Relaxed surfaces of Au5Be10Rh7 (R-3m)

Miller indices refer to the conventional cell with roughly a = 4.0 Å, c = 54.9 Å. A slab's termination, or an adsorbate's site, needn't be the most stable one. Unless it was free, the lattice is the bulk crystal's, which may come from another functional.

A (0001) slab (Au5Be10Rh7), relaxed in RPBE with the first 15 atoms held:
22
Lattice="3.9958 0 0 -1.9979 3.4604 0 0 0 33.309" pbc="T T F"
Rh 0 2.307 10.48
Be 1.998 1.153 11.291
Rh 0 0 12.097
Be 0 2.307 12.908
Rh 1.998 1.153 13.703
Be 0 0 14.497
Rh 0 2.307 15.308
Be 1.998 1.153 16.114
Rh 0 0 16.925
Be 0 2.307 17.657
Rh 1.998 1.153 18.607
Be 0 0 19.205
Au 0 2.307 20.235
Be 1.998 1.153 21.062
Au 0 0 21.977
Au 0 0 7.238
Be 0 2.307 8.166
Rh 1.998 1.153 8.823
Be 0 0 9.772
Au 0 2.307 23.712
Be 0 0 24.536
Au 1.998 1.153 25.315

A (0001) slab with H added as an adsorbate (Au15Be30HRh21), relaxed in RPBE with the first 51 atoms held:
67
Lattice="0 6.9209 0 -5.9937 3.4604 0 0 0 33.309" pbc="T T F"
Au -1.998 1.153 6.744
Au -3.996 4.614 6.744
Au 0 4.614 6.744
Be 0 0 7.523
Be -1.998 3.46 7.523
Be -3.996 6.921 7.523
Au -3.996 2.307 8.347
Au 0 2.307 8.347
Au -1.998 5.767 8.347
Au 0 0 10.082
Au -1.998 3.46 10.082
Au -3.996 6.921 10.082
Be -1.998 1.153 10.997
Be -3.996 4.614 10.997
Be 0 4.614 10.997
Au -3.996 2.307 11.824
Au 0 2.307 11.824
Au -1.998 5.767 11.824
Be 0 0 12.854
Be -1.998 3.46 12.854
Be -3.996 6.921 12.854
Rh -1.998 1.153 13.452
Rh -3.996 4.614 13.452
Rh 0 4.614 13.452
Be -3.996 2.307 14.402
Be 0 2.307 14.402
Be -1.998 5.767 14.402
Rh 0 0 15.134
Rh -1.998 3.46 15.134
Rh -3.996 6.921 15.134
Be -1.998 1.153 15.945
Be -3.996 4.614 15.945
Be 0 4.614 15.945
Rh -3.996 2.307 16.751
Rh 0 2.307 16.751
Rh -1.998 5.767 16.751
Be 0 0 17.562
Be -1.998 3.46 17.562
Be -3.996 6.921 17.562
Rh -1.998 1.153 18.356
Rh -3.996 4.614 18.356
Rh 0 4.614 18.356
Be -3.996 2.307 19.151
Be 0 2.307 19.151
Be -1.998 5.767 19.151
Rh 0 0 19.962
Rh -1.998 3.46 19.962
Rh -3.996 6.921 19.962
Be -1.998 1.153 20.768
Be -3.996 4.614 20.768
Be 0 4.614 20.768
Rh -3.974 2.294 21.583
Rh -0.02 2.299 21.588
Rh -2.001 5.788 21.588
Be -5.978 3.452 22.263
Be -1.999 3.469 22.276
Be -4.003 6.917 22.276
Rh -4.005 4.602 23.223
Rh -5.988 8.088 23.223
Rh -1.979 1.143 23.349
Be -3.964 2.288 23.883
Be -0.005 2.314 23.894
Be -2.006 5.768 23.894
Au -5.909 3.412 24.843
Au -1.966 3.569 24.835
Au -4.074 6.839 24.835
H -2.639 1.524 24.912
